Relaxed crystal structures

BaTh4P5 (R-3m), relaxed in r2SCAN:
{"group": "R-3m", "cell": {"a": 4.213, "c": 52.712}, "sites": [["Ba", "3a", 0, 0, 0], ["Th", "6c", 0, 0, 0.4042], ["Th", "6c", 0, 0, 0.1982], ["P", "6c", 0, 0, 0.2923], ["P", "6c", 0, 0, 0.1032], ["P", "3b", 0, 0, 0.5]]}

BaSn4P5 (R-3m), relaxed in r2SCAN:
{"group": "R-3m", "cell": {"a": 3.985, "c": 50.769}, "sites": [["Ba", "3a", 0, 0, 0], ["Sn", "6c", 0, 0, 0.404], ["Sn", "6c", 0, 0, 0.1988], ["P", "6c", 0, 0, 0.2897], ["P", "6c", 0, 0, 0.1068], ["P", "3b", 0, 0, 0.5]]}

BaBeP (P-6m2), relaxed in PBEsol:
{"group": "P-6m2", "cell": {"a": 3.783, "c": 5.005}, "sites": [["Ba", "1a", 0, 0, 0], ["Be", "1d", "1/3", "2/3", 0.5], ["P", "1f", "2/3", "1/3", 0.5]]}

BaCaNi4P4 (P4/mmm), relaxed in r2SCAN:
{"group": "P4/mmm", "cell": {"a": 3.886, "c": 10.776}, "sites": [["Ba", "1a", 0, 0, 0], ["Ca", "1d", 0.5, 0.5, 0.5], ["Ni", "4i", 0, 0.5, 0.283], ["P", "2h", 0.5, 0.5, 0.1793], ["P", "2g", 0, 0, 0.3889]]}

BaCaNi4P4 (P4/mmm), relaxed in PBEsol:
{"group": "P4/mmm", "cell": {"a": 3.858, "c": 10.601}, "sites": [["Ba", "1a", 0, 0, 0], ["Ca", "1d", 0.5, 0.5, 0.5], ["Ni", "4i", 0, 0.5, 0.2813], ["P", "2h", 0.5, 0.5, 0.1753], ["P", "2g", 0, 0, 0.3893]]}

BaYNi4P4 (P4/mmm), relaxed in r2SCAN:
{"group": "P4/mmm", "cell": {"a": 3.869, "c": 10.769}, "sites": [["Ba", "1a", 0, 0, 0], ["Y", "1d", 0.5, 0.5, 0.5], ["Ni", "4i", 0, 0.5, 0.2844], ["P", "2h", 0.5, 0.5, 0.1791], ["P", "2g", 0, 0, 0.3909]]}

BaNiBeP2 (I-4m2), relaxed in PBEsol:
{"group": "I-4m2", "cell": {"a": 3.786, "c": 12.058}, "sites": [["Ba", "2a", 0, 0, 0], ["Ni", "2c", 0, 0.5, 0.25], ["Be", "2d", 0, 0.5, 0.75], ["P", "4e", 0, 0, 0.3474]]}

BaBe2SiP (I4mm), relaxed in PBEsol:
{"group": "I4mm", "cell": {"a": 3.618, "c": 13.674}, "sites": [["Ba", "2a", 0, 0, 0], ["Be", "4b", 0, 0.5, 0.2377], ["Si", "2a", 0, 0, 0.3468], ["P", "2a", 0, 0, 0.6462]]}

BaMgNi4P4 (P4/mmm), relaxed in r2SCAN:
{"group": "P4/mmm", "cell": {"a": 3.838, "c": 10.647}, "sites": [["Ba", "1a", 0, 0, 0], ["Mg", "1d", 0.5, 0.5, 0.5], ["Ni", "4i", 0, 0.5, 0.2927], ["P", "2h", 0.5, 0.5, 0.1805], ["P", "2g", 0, 0, 0.3958]]}
